Relaxed structures from a DFT study of the MnP-type NiSi(010) / 7 atomic planes of Ti-terminated rock-salt TiN(111) / MnP-type NiSi(010) junction

They can include metastable forms and reference structures, such as a clean host or a free molecule. Learned potentials proposed many of the starting structures, and made any amorphous part.

The stack (N45Ni116Si116Ti60), relaxed in r2SCAN under constraints:
337
Lattice="10.4115 0 0 -0.1383 11.0209 0 0 0 46" pbc="T T F"
Si 0.952 1.26 6.5
Si 6.158 1.26 6.5
Ni 2.649 2.749 6.5
Ni 7.854 2.749 6.5
Ni 0.032 3.438 6.5
Ni 5.238 3.438 6.5
Si 3.514 4.929 6.5
Si 8.72 4.929 6.5
Si 0.883 6.771 6.5
Si 6.088 6.771 6.5
Ni 2.58 8.26 6.5
Ni 7.785 8.26 6.5
Ni -0.037 8.949 6.5
Ni 5.169 8.949 6.5
Si 3.445 10.439 6.5
Si 8.651 10.439 6.5
Ni 2.594 0.679 8.161
Ni 7.8 0.679 8.161
Si 4.291 2.168 8.161
Si 9.497 2.168 8.161
Si 1.659 4.01 8.161
Si 6.865 4.01 8.161
Ni -0.065 5.501 8.161
Ni 5.141 5.501 8.161
Ni 2.525 6.19 8.161
Ni 7.731 6.19 8.161
Si 4.222 7.679 8.161
Si 9.427 7.679 8.161
Si 1.59 9.521 8.161
Si 6.796 9.521 8.161
Ni -0.134 11.011 8.161
Ni 5.072 11.011 8.161
Si 0.952 1.26 9.822
Si 6.158 1.26 9.822
Ni 2.649 2.749 9.822
Ni 7.854 2.749 9.822
Ni 0.032 3.438 9.822
Ni 5.238 3.438 9.822
Si 3.514 4.929 9.822
Si 8.72 4.929 9.822
Si 0.883 6.771 9.822
Si 6.088 6.771 9.822
Ni 2.58 8.26 9.822
Ni 7.785 8.26 9.822
Ni -0.037 8.949 9.822
Ni 5.169 8.949 9.822
Si 3.445 10.439 9.822
Si 8.651 10.439 9.822
Ni 10.396 0.003 11.49
Ni 2.579 0.678 11.476
Ni 7.794 0.678 11.486
Si 4.306 2.141 11.465
Si 9.478 2.165 11.472
Si 1.65 4.024 11.46
Si 6.89 4.032 11.474
Ni 5.144 5.505 11.499
Ni 10.332 5.508 11.486
Ni 2.506 6.177 11.487
Ni 7.73 6.199 11.487
Si 4.216 7.648 11.456
Si 9.443 7.666 11.463
Si 1.583 9.539 11.457
Si 6.813 9.526 11.477
Ni 5.07 11.004 11.463
Ni 2.65 2.737 13.074
Ni 5.264 3.43 13.09
Ni 0.011 3.459 13.103
Ni 7.841 8.247 13.125
Ni 2.565 8.251 13.084
Ni 5.139 8.95 13.072
Ni -0.035 8.977 13.106
Si 3.439 10.44 13.146
Si 0.939 1.243 13.185
Si 6.203 1.23 13.152
Ni 7.84 2.773 13.164
Si 3.516 4.921 13.162
Si 8.732 4.977 13.207
Si 0.86 6.75 13.193
Si 6.126 6.78 13.195
Si 8.644 10.483 13.209
Si 6.729 9.459 14.621
Si 4.326 2.153 14.705
Si 9.452 2.212 14.713
Si 1.641 3.996 14.687
Ni 5.09 5.493 14.735
Si 4.181 7.714 14.75
Si 1.567 9.521 14.707
Ni 5.19 0.013 14.773
Ni 2.598 0.693 14.779
Si 6.814 3.997 14.823
Ni 2.496 6.216 14.781
Ni 7.766 6.227 14.847
Si 9.488 7.747 14.781
Ni 10.37 0.027 14.918
Ni 7.784 0.572 15.032
Ni -0.03 5.517 14.963
Ni 2.56 8.43 16.401
Si 2.622 2.467 16.545
Ni 7.791 2.68 16.523
Ni 0.218 3.312 16.464
Ni 0.134 9.077 16.52
Si 5.93 1.326 16.592
Ni 4.768 3.348 16.579
Si 1.539 0.145 16.721
Si 8.943 4.722 16.749
Si 1.081 6.792 16.724
Ni 6.329 9.929 16.733
Si 8.557 10.056 16.729
Si 3.918 10.301 16.692
Ni 2.215 4.755 16.779
Ni 6.636 5.027 16.828
Si 4.281 5.72 16.844
Si 6.94 7.335 16.752
Si 9.618 1.315 16.885
Ni 9.21 6.984 16.88
Ni 4.817 7.984 16.917
Ti 7.162 0.595 18.793
Ti 4.287 1.318 18.778
Ti 1.439 2.004 18.78
Ti 6.34 3.505 18.82
Ti 0.674 5.029 18.791
Ti 2.844 7.095 18.785
Ti 2.153 10.081 18.841
Ti 9.128 2.852 18.88
Ti 3.546 4.197 18.869
Ti 8.299 5.796 18.946
Ti 5.608 6.453 18.948
Ti 0.057 7.936 18.878
Ti 7.679 8.714 18.863
Ti 9.798 10.843 18.87
Ti 4.894 9.402 18.958
N 1.104 0.333 20.028
N 8.723 1.086 20.015
N 5.911 1.788 19.964
N 3.099 2.521 19.98
N 0.327 3.294 19.99
N 7.931 4.026 20.018
N 5.159 4.717 20.011
N 2.362 5.449 19.983
N 9.993 6.237 20.028
N 4.429 7.694 20.041
N 1.68 8.388 19.985
N 9.295 9.151 20.034
N 6.51 9.918 20.031
N 3.729 10.638 20.04
N 7.206 7.006 20.086
Ti 5.49 0.13 21.212
Ti 2.698 0.85 21.19
Ti 10.309 1.577 21.226
Ti 7.514 2.316 21.214
Ti 4.734 3.037 21.212
Ti 1.935 3.77 21.183
Ti 9.561 4.52 21.234
Ti 6.772 5.251 21.245
Ti 4.005 5.986 21.222
Ti 1.231 6.715 21.209
Ti 8.837 7.464 21.243
Ti 3.273 8.909 21.239
Ti 0.504 9.666 21.226
Ti 8.128 10.409 21.224
Ti 6.063 8.196 21.276
N 7.083 0.609 22.49
N 4.298 1.336 22.482
N 1.512 2.064 22.475
N 9.128 2.799 22.476
N 6.342 3.53 22.478
N 3.563 4.252 22.458
N 0.777 4.991 22.46
N 8.397 5.748 22.495
N 5.615 6.482 22.496
N 2.842 7.211 22.469
N 0.06 7.946 22.47
N 7.68 8.703 22.505
N 4.894 9.442 22.507
N 2.115 10.163 22.488
N 9.74 10.894 22.489
Ti 8.698 1.095 23.739
Ti 0.329 3.285 23.741
Ti 7.953 4.027 23.739
Ti 5.185 4.784 23.727
Ti 2.394 5.497 23.689
Ti 10.032 6.229 23.722
Ti 4.452 7.707 23.744
Ti 1.684 8.442 23.72
Ti 9.307 9.174 23.731
Ti 1.081 0.357 23.751
Ti 5.897 1.822 23.775
Ti 3.106 2.543 23.753
Ti 7.226 6.979 23.756
Ti 6.522 9.924 23.783
Ti 3.722 10.656 23.753
N 10.284 1.586 24.949
N 7.491 2.339 24.937
N 4.728 3.055 24.926
N 1.948 3.775 24.934
N 9.574 4.542 24.931
N 4.027 5.999 24.925
N 1.251 6.688 24.879
N 8.876 7.456 24.937
N 0.525 9.668 24.948
N 5.496 0.152 24.985
N 2.684 0.885 25.001
N 6.777 5.305 24.98
N 6.094 8.244 24.982
N 3.297 8.977 24.954
N 8.13 10.399 24.975
Ti 3.564 4.291 26.009
Ti 2.848 7.241 26.018
Ti 0.157 7.898 26.019
Ti 9.071 2.851 26.094
Ti 6.304 3.613 26.126
Ti 0.78 4.98 26.103
Ti 8.4 5.756 26.086
Ti 4.911 9.496 26.096
Ti 2.117 10.19 26.145
Ti 9.74 10.841 26.086
Ti 7.156 0.668 26.185
Ti 4.309 1.354 26.187
Ti 1.435 2.077 26.17
Ti 5.613 6.598 26.18
Ti 7.783 8.664 26.174
Ni 3.627 5.71 28.048
Si 9.385 1.36 28.081
Ni 9.652 6.704 28.084
Si 4.176 7.972 28.123
Ni 1.82 8.672 28.137
Si 7.052 2.516 28.242
Si 10.306 3.642 28.235
Ni 2.127 3.755 28.231
Si 1.509 6.368 28.21
Si 7.373 6.9 28.24
Ni 6.242 8.939 28.185
Si 9.923 8.967 28.219
Si 4.541 3.394 28.279
Si 5.971 0.204 28.42
Si 2.657 1.342 28.373
Ni 8.312 4.613 28.441
Ni 3.689 10.346 28.383
Ni 0.657 11.013 28.444
Ni 8.239 10.38 28.502
Ni 5.884 5.274 28.568
Ni 0.804 2.1 29.934
Ni 8.629 2.645 30.047
Ni 8.481 8.175 30.001
Ni 0.681 7.468 30.115
Si 1.633 9.697 30.144
Ni 5.989 1.979 30.185
Ni 3.398 2.658 30.193
Si 9.373 5.944 30.182
Si 4.265 5.984 30.216
Ni 5.953 7.48 30.183
Ni 3.36 8.204 30.23
Si 4.262 0.518 30.26
Si 9.547 0.461 30.253
Si 1.721 4.233 30.342
Si 6.88 4.172 30.253
Si 6.811 9.697 30.278
Si 2.386 1.442 31.814
Si 7.648 1.43 31.78
Si 10.217 3.21 31.756
Si 5.01 3.253 31.819
Ni 0.609 5.446 31.838
Si 2.323 6.915 31.769
Si 7.589 6.943 31.771
Si 10.129 8.716 31.759
Si 4.934 8.773 31.804
Ni 0.61 10.921 31.803
Ni 3.31 4.744 31.893
Ni 8.484 4.715 31.858
Ni 5.884 5.442 31.878
Ni 8.439 10.235 31.863
Ni 3.186 10.264 31.876
Ni 5.8 10.957 31.891
Si 4.283 0.531 33.501
Si 9.521 0.508 33.494
Ni 0.794 1.995 33.48
Ni 6.01 1.995 33.489
Ni 3.38 2.689 33.502
Ni 8.603 2.67 33.475
Si 1.636 4.168 33.487
Si 6.867 4.155 33.507
Si 4.234 6.045 33.509
Si 9.419 6.026 33.501
Ni 0.72 7.494 33.478
Ni 5.944 7.516 33.478
Ni 3.306 8.188 33.466
Ni 8.529 8.185 33.479
Si 1.56 9.66 33.492
Si 6.8 9.669 33.505
Si 2.431 1.412 35.143
Si 7.637 1.412 35.143
Si 5.005 3.254 35.143
Si 10.211 3.254 35.143
Ni 3.281 4.744 35.143
Ni 8.487 4.744 35.143
Ni 0.665 5.433 35.143
Ni 5.871 5.433 35.143
Si 2.362 6.922 35.143
Si 7.568 6.922 35.143
Si 4.936 8.764 35.143
Si 10.142 8.764 35.143
Ni 3.212 10.255 35.143
Ni 8.418 10.255 35.143
Ni 0.596 10.944 35.143
Ni 5.802 10.944 35.143
Si 4.298 0.504 36.804
Si 9.503 0.504 36.804
Ni 0.789 1.993 36.804
Ni 5.995 1.993 36.804
Ni 3.378 2.682 36.804
Ni 8.584 2.682 36.804
Si 1.655 4.172 36.804
Si 6.86 4.172 36.804
Si 4.229 6.014 36.804
Si 9.434 6.014 36.804
Ni 0.72 7.503 36.804
Ni 5.925 7.503 36.804
Ni 3.309 8.192 36.804
Ni 8.515 8.192 36.804
Si 1.585 9.683 36.804
Si 6.791 9.683 36.804
Si 2.431 1.412 38.465
Si 7.637 1.412 38.465
Si 5.005 3.254 38.465
Si 10.211 3.254 38.465
Ni 3.281 4.744 38.465
Ni 8.487 4.744 38.465
Ni 0.665 5.433 38.465
Ni 5.871 5.433 38.465
Si 2.362 6.922 38.465
Si 7.568 6.922 38.465
Si 4.936 8.764 38.465
Si 10.142 8.764 38.465
Ni 3.212 10.255 38.465
Ni 8.418 10.255 38.465
Ni 0.596 10.944 38.465
Ni 5.802 10.944 38.465

The stack (N45Ni115Si115Ti60), relaxed in r2SCAN under constraints:
335
Lattice="10.4115 0 0 -0.1383 11.0209 0 0 0 46" pbc="T T F"
Si 0.952 1.26 6.5
Si 6.158 1.26 6.5
Ni 2.649 2.749 6.5
Ni 7.854 2.749 6.5
Ni 0.032 3.438 6.5
Ni 5.238 3.438 6.5
Si 3.514 4.929 6.5
Si 8.72 4.929 6.5
Si 0.883 6.771 6.5
Si 6.088 6.771 6.5
Ni 2.58 8.26 6.5
Ni 7.785 8.26 6.5
Ni -0.037 8.949 6.5
Ni 5.169 8.949 6.5
Si 3.445 10.439 6.5
Si 8.651 10.439 6.5
Ni 2.594 0.679 8.161
Ni 7.8 0.679 8.161
Si 4.291 2.168 8.161
Si 9.497 2.168 8.161
Si 1.659 4.01 8.161
Si 6.865 4.01 8.161
Ni -0.065 5.501 8.161
Ni 5.141 5.501 8.161
Ni 2.525 6.19 8.161
Ni 7.731 6.19 8.161
Si 4.222 7.679 8.161
Si 9.427 7.679 8.161
Si 1.59 9.521 8.161
Si 6.796 9.521 8.161
Ni -0.134 11.011 8.161
Ni 5.072 11.011 8.161
Si 0.952 1.26 9.822
Si 6.158 1.26 9.822
Ni 2.649 2.749 9.822
Ni 7.854 2.749 9.822
Ni 0.032 3.438 9.822
Ni 5.238 3.438 9.822
Si 3.514 4.929 9.822
Si 8.72 4.929 9.822
Si 0.883 6.771 9.822
Si 6.088 6.771 9.822
Ni 2.58 8.26 9.822
Ni 7.785 8.26 9.822
Ni -0.037 8.949 9.822
Ni 5.169 8.949 9.822
Si 3.445 10.439 9.822
Si 8.651 10.439 9.822
Si 4.19 7.647 11.449
Ni 5.197 0 11.46
Ni 10.403 0.003 11.489
Ni 2.572 0.688 11.468
Ni 7.809 0.695 11.476
Si 4.296 2.153 11.463
Si 9.493 2.195 11.517
Si 1.626 4.001 11.48
Si 6.907 4.005 11.501
Ni 5.153 5.501 11.485
Ni 10.335 5.488 11.5
Ni 2.491 6.172 11.476
Ni 7.755 6.177 11.498
Si 9.474 7.658 11.462
Si 1.583 9.543 11.454
Si 6.803 9.548 11.459
Ni 5.095 8.979 13.036
Si 6.199 1.274 13.107
Ni 2.642 2.725 13.084
Ni 5.256 3.456 13.082
Si 3.51 4.933 13.138
Si 6.102 6.842 13.112
Ni 2.544 8.281 13.099
Ni 7.871 8.257 13.051
Ni 0.003 8.959 13.114
Si 0.954 1.218 13.191
Ni 7.876 2.763 13.238
Ni 0.011 3.398 13.239
Si 8.762 4.953 13.239
Si 0.874 6.751 13.195
Si 8.632 10.448 13.158
Si 3.381 10.475 13.157
Si 6.694 9.347 14.591
Ni 5.209 0.012 14.686
Si 4.322 2.148 14.683
Si 1.705 4.031 14.686
Ni 5.095 5.571 14.684
Ni 7.703 6.319 14.716
Si 4.199 7.779 14.734
Si 6.788 4.044 14.811
Ni 2.54 6.254 14.777
Si 9.483 7.76 14.774
Ni 10.227 10.943 14.794
Ni 7.737 0.567 14.906
Ni 2.595 0.669 14.919
Si 1.639 9.51 14.885
Si 9.467 2.092 14.967
Ni -0.001 5.516 14.968
Ni 7.705 2.721 16.44
Si 5.95 1.303 16.517
Ni 0.404 3.218 16.473
Ni 4.94 3.446 16.476
Ni 2.798 8.324 16.463
Ni 0.032 9.064 16.515
Si 3.839 10.4 16.535
Si 2.784 2.491 16.592
Si 6.824 7.587 16.633
Ni 6.36 9.977 16.649
Si 0.741 0.882 16.663
Si 9.04 4.581 16.74
Ni 2.342 4.776 16.733
Ni 6.726 5.265 16.743
Si 1.092 6.812 16.67
Si 8.626 10.494 16.669
Si 4.311 5.95 16.767
Ni 9.127 6.867 16.804
Ti 7.219 0.569 18.709
Ti 4.355 1.311 18.682
Ti 9.23 2.779 18.73
Ti 6.449 3.486 18.721
Ti 0.765 4.989 18.719
Ti 2.879 7.049 18.731
Ti 7.784 8.711 18.721
Ti 4.949 9.349 18.721
Ti 2.193 10.103 18.674
Ti 1.561 2.037 18.793
Ti 3.644 4.184 18.785
Ti 0.125 7.915 18.8
Ti 9.883 10.834 18.807
Ti 8.412 5.737 18.904
Ti 5.696 6.427 18.857
N 1.193 0.327 19.943
N 8.806 1.063 19.894
N 5.993 1.782 19.87
N 3.201 2.522 19.929
N 0.4 3.275 19.922
N 8.039 3.97 19.923
N 5.258 4.703 19.917
N 2.441 5.422 19.92
N 4.502 7.663 19.891
N 1.757 8.395 19.879
N 9.38 9.146 19.934
N 6.575 9.888 19.881
N 3.808 10.595 19.879
N 10.077 6.206 19.953
N 7.3 6.992 19.959
Ti 5.57 0.1 21.073
Ti 2.793 0.82 21.094
Ti -0.019 1.558 21.137
Ti 7.615 2.29 21.108
Ti 4.831 3.024 21.122
Ti 2.024 3.762 21.127
Ti 4.087 5.956 21.136
Ti 1.299 6.692 21.135
Ti 8.917 7.462 21.143
Ti 6.149 8.191 21.123
Ti 3.362 8.897 21.093
Ti 0.593 9.652 21.12
Ti 8.206 10.387 21.119
Ti 9.646 4.486 21.159
Ti 6.855 5.22 21.161
N 7.171 0.597 22.38
N 4.397 1.321 22.376
N 1.603 2.049 22.389
N 9.216 2.778 22.398
N 6.433 3.509 22.394
N 3.642 4.237 22.391
N 0.855 4.982 22.392
N 8.485 5.728 22.4
N 5.7 6.453 22.379
N 2.913 7.181 22.37
N 0.132 7.934 22.387
N 7.763 8.684 22.386
N 4.981 9.41 22.356
N 2.202 10.128 22.362
N 9.818 10.871 22.391
Ti 1.173 0.336 23.622
Ti 7.32 6.976 23.623
Ti 4.529 7.686 23.594
Ti 1.76 8.413 23.622
Ti 6.598 9.898 23.627
Ti 3.825 10.631 23.602
Ti 8.802 1.084 23.669
Ti 6.001 1.815 23.651
Ti 3.217 2.535 23.659
Ti 0.421 3.279 23.651
Ti 8.032 3.999 23.681
Ti 5.239 4.72 23.668
Ti 2.467 5.465 23.651
Ti 10.094 6.216 23.651
Ti 9.372 9.164 23.652
N 5.577 0.133 24.847
N 2.805 0.828 24.84
N 9.631 4.525 24.841
N 6.863 5.243 24.82
N 4.078 5.959 24.844
N 1.299 6.725 24.839
N 6.169 8.193 24.816
N 3.389 8.876 24.781
N 0.604 9.642 24.838
N -0.007 1.56 24.874
N 7.639 2.329 24.884
N 4.822 3.061 24.906
N 2.012 3.771 24.857
N 8.918 7.49 24.877
N 8.235 10.429 24.875
Ti 5.696 6.48 25.9
Ti 4.993 9.416 25.911
Ti 2.293 10.087 25.907
Ti 7.192 0.658 25.993
Ti 4.394 1.338 26.045
Ti 1.606 1.999 25.978
Ti 0.799 5.031 26.015
Ti 8.441 5.793 26.007
Ti 2.904 7.164 26.013
Ti 0.125 7.947 26.002
Ti 9.295 2.854 26.09
Ti 6.449 3.538 26.091
Ti 3.57 4.254 26.095
Ti 7.76 8.783 26.07
Ti 9.917 10.855 26.075
Si 1.155 3.515 27.983
Ni 5.905 7.878 27.955
Ni 1.46 8.946 28.003
Si 6.312 10.152 27.999
Ni 3.962 10.8 28.04
Ni 8.512 0.084 28.1
Si 1.802 0.178 28.087
Si 6.674 5.541 28.125
Si 2.1 5.77 28.147
Ni 4.304 5.993 28.141
Si 3.74 8.465 28.14
Si 9.246 4.832 28.164
Si 9.557 9.091 28.155
Ni 5.974 1.487 28.317
Ni 3.022 2.172 28.331
Si 8.135 2.397 28.316
Si 4.874 3.545 28.278
Ni 0.093 1.55 28.398
Ni 0.182 6.835 28.387
Ni 8.178 7.317 28.395
Ni 3.028 4.274 29.842
Ni 0.284 10.366 29.911
Si 4.009 0.855 30.029
Ni 0.453 4.829 29.952
Si 1.35 2.632 30.147
Ni 8.227 4.161 30.093
Ni 5.617 4.85 30.095
Si 1.201 8.146 30.103
Si 6.52 8.132 30.114
Ni 2.935 9.624 30.052
Ni 8.186 9.643 30.111
Ni 5.59 10.364 30.136
Si 9.149 0.854 30.181
Si 6.487 2.709 30.166
Si 9.128 6.363 30.197
Si 3.941 6.422 30.263
Ni 2.975 2.075 31.693
Si 4.609 3.623 31.718
Si 9.878 3.604 31.687
Si 2.035 5.386 31.668
Si 7.241 5.429 31.724
Si 4.565 9.081 31.685
Si 9.821 9.126 31.689
Si 1.948 10.894 31.661
Si 7.154 10.948 31.715
Ni 0.39 1.387 31.761
Ni 5.551 1.423 31.774
Ni 8.162 2.112 31.802
Ni 0.311 6.901 31.776
Ni 5.543 6.917 31.8
Ni 2.838 7.622 31.769
Ni 8.116 7.62 31.808
Si 3.927 0.824 33.394
Si 9.168 0.828 33.414
Si 1.341 2.676 33.397
Si 6.509 2.705 33.408
Ni 3.023 4.168 33.389
Ni 8.239 4.17 33.397
Ni 0.424 4.842 33.383
Ni 5.613 4.863 33.409
Si 3.871 6.339 33.403
Si 9.101 6.326 33.423
Si 1.236 8.212 33.418
Si 6.46 8.223 33.421
Ni 2.952 9.676 33.386
Ni 8.173 9.696 33.387
Ni 0.35 10.368 33.392
Ni 5.533 10.368 33.376
Ni 0.375 1.411 35.053
Ni 5.581 1.411 35.053
Ni 2.965 2.1 35.053
Ni 8.17 2.1 35.053
Si 4.662 3.589 35.053
Si 9.867 3.589 35.053
Si 2.03 5.431 35.053
Si 7.236 5.431 35.053
Ni 0.306 6.922 35.053
Ni 5.512 6.922 35.053
Ni 2.896 7.61 35.053
Ni 8.101 7.61 35.053
Si 4.592 9.1 35.053
Si 9.798 9.1 35.053
Si 1.961 10.942 35.053
Si 7.167 10.942 35.053
Si 3.954 0.839 36.714
Si 9.16 0.839 36.714
Si 1.323 2.681 36.714
Si 6.528 2.681 36.714
Ni 3.019 4.17 36.714
Ni 8.225 4.17 36.714
Ni 0.403 4.859 36.714
Ni 5.609 4.859 36.714
Si 3.885 6.35 36.714
Si 9.091 6.35 36.714
Si 1.253 8.192 36.714
Si 6.459 8.192 36.714
Ni 2.95 9.681 36.714
Ni 8.156 9.681 36.714
Ni 0.334 10.37 36.714
Ni 5.54 10.37 36.714
Ni 0.375 1.411 38.375
Ni 5.581 1.411 38.375
Ni 2.965 2.1 38.375
Ni 8.17 2.1 38.375
Si 4.662 3.589 38.375
Si 9.867 3.589 38.375
Si 2.03 5.431 38.375
Si 7.236 5.431 38.375
Ni 0.306 6.922 38.375
Ni 5.512 6.922 38.375
Ni 2.896 7.61 38.375
Ni 8.101 7.61 38.375
Si 4.592 9.1 38.375
Si 9.798 9.1 38.375
Si 1.961 10.942 38.375
Si 7.167 10.942 38.375
